Relaxed structures from a DFT study of the reaction Ge (adatom) + Si (top layer) → Ge (top layer) + Si (adatom) (an adatom's exchange into the top layer) on clean Si(001)-2×1, strained by +3.0% in its plane

They can include metastable forms and reference structures, such as a clean host or a free molecule. Learned potentials proposed many of the starting structures, and made any amorphous part.

A slab (GeH32Si112), relaxed in r2SCAN+rVV10 with the first 64 atoms held:
145
Lattice="15.836 0 0 0 15.836 0 0 0 22.5" pbc="T T F"
H 1.98 0.826 6
H 5.939 0.826 6
H 9.898 0.826 6
H 13.857 0.826 6
H 1.98 3.134 6
H 5.939 3.134 6
H 9.898 3.134 6
H 13.857 3.134 6
H 1.98 4.785 6
H 5.939 4.785 6
H 9.898 4.785 6
H 13.857 4.785 6
H 1.98 7.093 6
H 5.939 7.093 6
H 9.898 7.093 6
H 13.857 7.093 6
H 1.98 8.743 6
H 5.939 8.743 6
H 9.898 8.743 6
H 13.857 8.743 6
H 1.98 11.052 6
H 5.939 11.052 6
H 9.898 11.052 6
H 13.857 11.052 6
H 1.98 12.703 6
H 5.939 12.703 6
H 9.898 12.703 6
H 13.857 12.703 6
H 1.98 15.011 6
H 5.939 15.011 6
H 9.898 15.011 6
H 13.857 15.011 6
Si 1.98 1.98 6.943
Si 5.939 1.98 6.943
Si 9.898 1.98 6.943
Si 13.857 1.98 6.943
Si 1.98 5.939 6.943
Si 5.939 5.939 6.943
Si 9.898 5.939 6.943
Si 13.857 5.939 6.943
Si 1.98 9.898 6.943
Si 5.939 9.898 6.943
Si 9.898 9.898 6.943
Si 13.857 9.898 6.943
Si 1.98 13.857 6.943
Si 5.939 13.857 6.943
Si 9.898 13.857 6.943
Si 13.857 13.857 6.943
Si 0 1.98 8.273
Si 3.959 1.98 8.273
Si 7.918 1.98 8.273
Si 11.877 1.98 8.273
Si 0 5.939 8.273
Si 3.959 5.939 8.273
Si 7.918 5.939 8.273
Si 11.877 5.939 8.273
Si 0 9.898 8.273
Si 3.959 9.898 8.273
Si 7.918 9.898 8.273
Si 11.877 9.898 8.273
Si 0 13.857 8.273
Si 3.959 13.857 8.273
Si 7.918 13.857 8.273
Si 11.877 13.857 8.273
Si 3.973 0.001 9.602
Si 7.861 0 9.601
Si 11.888 0 9.603
Si 15.776 0 9.596
Si 4.018 3.959 9.598
Si 7.903 3.956 9.6
Si 11.931 3.959 9.602
Si 15.819 3.96 9.604
Si 3.972 7.916 9.601
Si 7.868 7.917 9.6
Si 11.896 7.917 9.598
Si 15.778 7.916 9.595
Si 4.015 11.881 9.59
Si 7.908 11.878 9.606
Si 11.926 11.876 9.606
Si 15.823 11.88 9.597
Si 1.946 0.001 10.822
Si 9.921 3.946 10.829
Si 2.012 3.961 10.822
Si 1.946 7.918 10.821
Si 9.878 7.904 10.826
Si 2.013 11.879 10.818
Si 9.866 15.834 10.832
Si 9.924 11.871 10.853
Si 5.911 0.004 11.035
Si 13.83 0.001 11.032
Si 5.967 3.958 11.033
Si 13.879 3.962 11.039
Si 5.914 7.919 11.026
Si 13.836 7.917 11.029
Si 5.958 11.89 11.018
Si 13.886 11.883 11.023
Si 1.981 1.981 12.105
Si 9.898 1.973 12.112
Si 1.979 5.94 12.107
Si 9.916 5.93 12.102
Si 1.979 9.9 12.101
Si 9.917 9.869 12.116
Si 1.981 13.857 12.104
Si 9.896 13.856 12.123
Si 5.94 1.982 12.425
Si 13.86 1.978 12.418
Si 5.935 5.941 12.417
Si 13.852 5.943 12.428
Si 5.91 9.912 12.386
Si 13.875 9.906 12.397
Si 5.933 13.862 12.418
Si 13.863 13.858 12.415
Si 0.13 1.884 13.622
Si 8.047 1.871 13.632
Si 3.83 2.081 13.624
Si 11.758 2.066 13.622
Si 3.831 5.842 13.625
Si 11.725 5.866 13.611
Si 0.126 6.042 13.625
Si 8.062 5.971 13.598
Si 0.131 9.8 13.617
Si 8.011 9.849 13.562
Si 11.775 9.932 13.576
Si 3.826 10.003 13.618
Si 3.829 13.759 13.623
Si 11.763 13.77 13.627
Si 0.131 13.954 13.621
Si 8.034 13.976 13.63
Si 2.951 0.001 14.331
Si 10.862 0.001 14.329
Si 8.963 3.923 14.33
Si 1.008 3.965 14.332
Si 2.951 7.923 14.329
Si 1.012 11.876 14.33
Si 8.916 11.9 14.276
Si 11.175 7.923 14.681
Si 8.735 7.934 14.754
Si 11.179 3.962 14.949
Si 11.127 11.837 14.871
Si 0.727 0.001 14.975
Si 8.638 0.002 14.998
Si 3.233 3.962 14.982
Si 0.725 7.923 14.983
Si 3.238 11.879 14.986
Ge 10.023 8.749 16.636

A slab (GeH32Si112), relaxed in r2SCAN+rVV10 with the first 64 atoms held:
145
Lattice="15.836 0 0 0 15.836 0 0 0 22.5" pbc="T T F"
H 1.98 0.826 6
H 5.939 0.826 6
H 9.898 0.826 6
H 13.857 0.826 6
H 1.98 3.134 6
H 5.939 3.134 6
H 9.898 3.134 6
H 13.857 3.134 6
H 1.98 4.785 6
H 5.939 4.785 6
H 9.898 4.785 6
H 13.857 4.785 6
H 1.98 7.093 6
H 5.939 7.093 6
H 9.898 7.093 6
H 13.857 7.093 6
H 1.98 8.743 6
H 5.939 8.743 6
H 9.898 8.743 6
H 13.857 8.743 6
H 1.98 11.052 6
H 5.939 11.052 6
H 9.898 11.052 6
H 13.857 11.052 6
H 1.98 12.703 6
H 5.939 12.703 6
H 9.898 12.703 6
H 13.857 12.703 6
H 1.98 15.011 6
H 5.939 15.011 6
H 9.898 15.011 6
H 13.857 15.011 6
Si 1.98 1.98 6.943
Si 5.939 1.98 6.943
Si 9.898 1.98 6.943
Si 13.857 1.98 6.943
Si 1.98 5.939 6.943
Si 5.939 5.939 6.943
Si 9.898 5.939 6.943
Si 13.857 5.939 6.943
Si 1.98 9.898 6.943
Si 5.939 9.898 6.943
Si 9.898 9.898 6.943
Si 13.857 9.898 6.943
Si 1.98 13.857 6.943
Si 5.939 13.857 6.943
Si 9.898 13.857 6.943
Si 13.857 13.857 6.943
Si 0 1.98 8.273
Si 3.959 1.98 8.273
Si 7.918 1.98 8.273
Si 11.877 1.98 8.273
Si 0 5.939 8.273
Si 3.959 5.939 8.273
Si 7.918 5.939 8.273
Si 11.877 5.939 8.273
Si 0 9.898 8.273
Si 3.959 9.898 8.273
Si 7.918 9.898 8.273
Si 11.877 9.898 8.273
Si 0 13.857 8.273
Si 3.959 13.857 8.273
Si 7.918 13.857 8.273
Si 11.877 13.857 8.273
Si 3.977 0.001 9.603
Si 7.87 -0.001 9.607
Si 11.888 0 9.606
Si 15.78 0.002 9.593
Si 4.016 3.96 9.595
Si 7.901 3.957 9.598
Si 11.931 3.96 9.6
Si 15.817 3.961 9.606
Si 3.972 7.915 9.599
Si 7.87 7.918 9.601
Si 11.899 7.916 9.596
Si 15.781 7.915 9.592
Si 4.011 11.881 9.589
Si 7.905 11.876 9.605
Si 11.917 11.874 9.609
Si 15.821 11.879 9.597
Si 1.949 0.004 10.821
Si 2.011 3.961 10.822
Si 9.92 3.955 10.823
Si 1.947 7.917 10.82
Si 9.883 7.907 10.825
Si 2.01 11.88 10.818
Si 9.912 11.86 10.862
Si 9.873 15.833 10.852
Si 5.917 0.004 11.038
Si 13.835 0.011 11.024
Si 5.963 3.959 11.027
Si 13.876 3.966 11.042
Si 5.913 7.917 11.024
Si 13.84 7.913 11.024
Si 5.953 11.892 11.015
Si 13.882 11.883 11.021
Si 1.981 1.982 12.105
Si 9.907 1.984 12.118
Si 1.977 5.939 12.108
Si 9.919 5.934 12.093
Si 1.978 9.899 12.099
Si 9.899 9.864 12.128
Si 9.886 13.842 12.14
Si 1.982 13.86 12.103
Si 5.937 1.988 12.42
Si 13.859 1.982 12.421
Si 5.931 5.938 12.413
Si 13.844 5.948 12.434
Si 5.901 9.912 12.378
Si 13.887 9.899 12.388
Si 5.933 13.858 12.422
Si 13.878 13.868 12.399
Si 0.13 1.887 13.621
Si 8.043 1.896 13.621
Si 3.831 2.085 13.625
Si 11.761 2.09 13.635
Si 3.83 5.84 13.627
Si 11.712 5.864 13.62
Si 0.123 6.042 13.626
Si 8.059 5.96 13.591
Si 0.134 9.798 13.617
Si 7.989 9.846 13.562
Si 11.794 9.864 13.574
Si 3.823 10.001 13.614
Si 3.828 13.76 13.621
Si 11.784 13.822 13.601
Si 8.032 13.932 13.637
Si 0.134 13.961 13.62
Si 2.952 0.005 14.328
Si 10.866 0.029 14.32
Si 8.98 3.931 14.335
Si 1.008 3.966 14.333
Si 2.952 7.92 14.328
Si 1.007 11.879 14.325
Si 8.775 11.863 14.477
Si 11.169 7.902 14.734
Si 11.074 11.837 14.677
Si 8.657 7.93 14.772
Si 8.643 0.003 14.939
Si 0.728 0.006 14.978
Si 3.234 3.962 14.988
Si 11.197 3.974 15.001
Si 0.727 7.921 14.983
Si 3.231 11.879 14.978
Ge 9.956 8.901 16.531

A slab (GeH32Si112), relaxed in r2SCAN+rVV10 with the first 64 atoms held:
145
Lattice="15.836 0 0 0 15.836 0 0 0 22.5" pbc="T T F"
H 1.98 0.826 6
H 5.939 0.826 6
H 9.898 0.826 6
H 13.857 0.826 6
H 1.98 3.134 6
H 5.939 3.134 6
H 9.898 3.134 6
H 13.857 3.134 6
H 1.98 4.785 6
H 5.939 4.785 6
H 9.898 4.785 6
H 13.857 4.785 6
H 1.98 7.093 6
H 5.939 7.093 6
H 9.898 7.093 6
H 13.857 7.093 6
H 1.98 8.743 6
H 5.939 8.743 6
H 9.898 8.743 6
H 13.857 8.743 6
H 1.98 11.052 6
H 5.939 11.052 6
H 9.898 11.052 6
H 13.857 11.052 6
H 1.98 12.703 6
H 5.939 12.703 6
H 9.898 12.703 6
H 13.857 12.703 6
H 1.98 15.011 6
H 5.939 15.011 6
H 9.898 15.011 6
H 13.857 15.011 6
Si 1.98 1.98 6.943
Si 5.939 1.98 6.943
Si 9.898 1.98 6.943
Si 13.857 1.98 6.943
Si 1.98 5.939 6.943
Si 5.939 5.939 6.943
Si 9.898 5.939 6.943
Si 13.857 5.939 6.943
Si 1.98 9.898 6.943
Si 5.939 9.898 6.943
Si 9.898 9.898 6.943
Si 13.857 9.898 6.943
Si 1.98 13.857 6.943
Si 5.939 13.857 6.943
Si 9.898 13.857 6.943
Si 13.857 13.857 6.943
Si 0 1.98 8.273
Si 3.959 1.98 8.273
Si 7.918 1.98 8.273
Si 11.877 1.98 8.273
Si 0 5.939 8.273
Si 3.959 5.939 8.273
Si 7.918 5.939 8.273
Si 11.877 5.939 8.273
Si 0 9.898 8.273
Si 3.959 9.898 8.273
Si 7.918 9.898 8.273
Si 11.877 9.898 8.273
Si 0 13.857 8.273
Si 3.959 13.857 8.273
Si 7.918 13.857 8.273
Si 11.877 13.857 8.273
Si 3.974 -0.001 9.598
Si 4.013 3.958 9.594
Si 7.911 3.966 9.616
Si 11.909 3.965 9.614
Si 15.806 3.965 9.612
Si 3.971 7.916 9.592
Si 7.87 7.917 9.608
Si 11.887 7.923 9.598
Si 15.797 7.91 9.573
Si 0.002 11.887 9.583
Si 4.014 11.879 9.586
Si 7.9 11.879 9.601
Si 11.928 11.875 9.594
Si 7.884 15.827 9.624
Si 11.885 15.827 9.611
Si 15.778 15.831 9.594
Si 1.947 0 10.819
Si 2.005 3.96 10.82
Si 1.95 7.915 10.814
Si 2.015 11.878 10.818
Si 9.921 11.856 10.829
Si 9.918 4.003 10.883
Si 9.877 7.927 10.857
Si 9.891 15.796 10.897
Si 5.955 3.96 11.028
Si 5.898 7.912 11.017
Si 13.86 7.905 10.973
Si 5.949 11.875 11.015
Si 13.902 11.899 10.985
Si 5.909 15.834 11.03
Si 13.831 15.824 11.026
Si 13.855 3.983 11.052
Si 1.974 1.98 12.101
Si 9.886 1.997 12.132
Si 1.97 5.94 12.104
Si 1.969 9.895 12.095
Si 9.833 9.905 12.122
Si 1.976 13.857 12.101
Si 9.889 5.976 12.195
Si 9.914 13.784 12.167
Si 13.925 9.897 12.28
Si 5.921 1.976 12.411
Si 13.874 1.972 12.394
Si 5.918 5.94 12.406
Si 13.842 5.987 12.437
Si 5.886 9.896 12.382
Si 5.906 13.847 12.401
Si 13.869 13.843 12.42
Si 11.837 9.893 13.384
Si 0.127 1.879 13.618
Si 8.022 1.903 13.614
Si 11.779 1.974 13.586
Si 3.821 2.076 13.62
Si 3.82 5.845 13.617
Si 0.12 6.056 13.62
Si 7.992 6.082 13.625
Si 0.113 9.798 13.602
Si 7.949 9.752 13.602
Si 3.809 9.994 13.611
Si 3.816 13.754 13.625
Si 7.994 13.902 13.616
Si 0.131 13.956 13.621
Si 11.759 6.132 13.717
Si 11.799 13.699 13.697
Si 2.941 -0.002 14.33
Si 0.988 3.969 14.323
Si 2.93 7.92 14.325
Si 8.765 11.809 14.286
Si 0.994 11.872 14.32
Si 10.826 15.753 14.277
Si 8.688 3.992 14.436
Si 10.939 4.026 14.351
Si 10.87 8.116 14.788
Si 11.072 11.7 14.802
Si 8.618 15.809 14.908
Si 0.716 0 14.984
Si 3.212 3.962 14.964
Si 0.703 7.932 14.983
Si 8.486 7.94 15.049
Si 3.218 11.869 14.977
Ge 12.297 9.816 15.834

A slab (GeH32Si112), relaxed in r2SCAN+rVV10 with the first 64 atoms held:
145
Lattice="15.836 0 0 0 15.836 0 0 0 22.5" pbc="T T F"
H 1.98 0.826 6
H 5.939 0.826 6
H 9.898 0.826 6
H 13.857 0.826 6
H 1.98 3.134 6
H 5.939 3.134 6
H 9.898 3.134 6
H 13.857 3.134 6
H 1.98 4.785 6
H 5.939 4.785 6
H 9.898 4.785 6
H 13.857 4.785 6
H 1.98 7.093 6
H 5.939 7.093 6
H 9.898 7.093 6
H 13.857 7.093 6
H 1.98 8.743 6
H 5.939 8.743 6
H 9.898 8.743 6
H 13.857 8.743 6
H 1.98 11.052 6
H 5.939 11.052 6
H 9.898 11.052 6
H 13.857 11.052 6
H 1.98 12.703 6
H 5.939 12.703 6
H 9.898 12.703 6
H 13.857 12.703 6
H 1.98 15.011 6
H 5.939 15.011 6
H 9.898 15.011 6
H 13.857 15.011 6
Si 1.98 1.98 6.943
Si 5.939 1.98 6.943
Si 9.898 1.98 6.943
Si 13.857 1.98 6.943
Si 1.98 5.939 6.943
Si 5.939 5.939 6.943
Si 9.898 5.939 6.943
Si 13.857 5.939 6.943
Si 1.98 9.898 6.943
Si 5.939 9.898 6.943
Si 9.898 9.898 6.943
Si 13.857 9.898 6.943
Si 1.98 13.857 6.943
Si 5.939 13.857 6.943
Si 9.898 13.857 6.943
Si 13.857 13.857 6.943
Si 0 1.98 8.273
Si 3.959 1.98 8.273
Si 7.918 1.98 8.273
Si 11.877 1.98 8.273
Si 0 5.939 8.273
Si 3.959 5.939 8.273
Si 7.918 5.939 8.273
Si 11.877 5.939 8.273
Si 0 9.898 8.273
Si 3.959 9.898 8.273
Si 7.918 9.898 8.273
Si 11.877 9.898 8.273
Si 0 13.857 8.273
Si 3.959 13.857 8.273
Si 7.918 13.857 8.273
Si 11.877 13.857 8.273
Si 3.967 0.003 9.598
Si 15.773 0.001 9.594
Si 4.018 3.959 9.596
Si 7.903 3.96 9.6
Si 11.935 3.957 9.599
Si 15.819 3.957 9.605
Si 3.979 7.919 9.606
Si 7.869 7.923 9.608
Si 11.886 7.924 9.612
Si 15.781 7.915 9.59
Si 4.008 11.872 9.584
Si 7.905 11.877 9.605
Si 11.932 11.881 9.603
Si 15.82 11.875 9.596
Si 7.863 15.834 9.6
Si 11.894 15.832 9.605
Si 1.941 0.001 10.82
Si 2.012 3.958 10.821
Si 9.925 3.96 10.823
Si 1.949 7.916 10.819
Si 2.009 11.873 10.816
Si 9.926 11.895 10.84
Si 9.869 15.822 10.832
Si 9.865 7.954 10.859
Si 5.907 0.004 11.021
Si 5.965 3.966 11.03
Si 13.879 3.951 11.042
Si 5.92 7.923 11.042
Si 13.842 7.911 11.022
Si 5.947 11.859 11.004
Si 13.888 11.865 11.027
Si 13.834 15.828 11.035
Si 1.977 1.979 12.106
Si 9.922 1.971 12.097
Si 1.984 5.937 12.105
Si 9.91 5.946 12.118
Si 1.985 9.896 12.102
Si 1.97 13.853 12.098
Si 9.928 13.861 12.142
Si 9.922 9.938 12.162
Si 5.927 1.983 12.412
Si 13.844 1.967 12.433
Si 5.942 5.941 12.425
Si 13.864 5.937 12.414
Si 5.942 9.91 12.426
Si 13.869 9.879 12.403
Si 5.884 13.835 12.359
Si 13.861 13.841 12.406
Si 0.123 1.878 13.626
Si 8.055 1.965 13.592
Si 11.718 2.045 13.631
Si 3.827 2.081 13.627
Si 3.834 5.838 13.625
Si 11.766 5.857 13.622
Si 0.133 6.032 13.62
Si 8.051 6.059 13.627
Si 0.132 9.794 13.613
Si 3.833 9.999 13.62
Si 3.815 13.75 13.61
Si 11.779 13.798 13.625
Si 0.122 13.949 13.614
Si 7.954 13.891 13.567
Si 8.042 9.888 13.662
Si 11.809 10.015 13.651
Si 1.011 3.955 14.334
Si 2.957 7.918 14.33
Si 10.923 7.956 14.305
Si 1.007 11.872 14.325
Si 2.951 15.834 14.325
Si 8.963 4.003 14.354
Si 8.936 11.948 14.448
Si 11.219 15.816 14.743
Si 8.593 15.804 14.774
Si 8.692 7.961 14.929
Si 3.237 3.96 14.989
Si 11.181 3.962 14.959
Si 0.733 7.916 14.97
Si 3.231 11.876 14.979
Si 0.727 15.828 14.971
Ge 11.28 11.924 15.216
Si 9.935 14.744 16.312
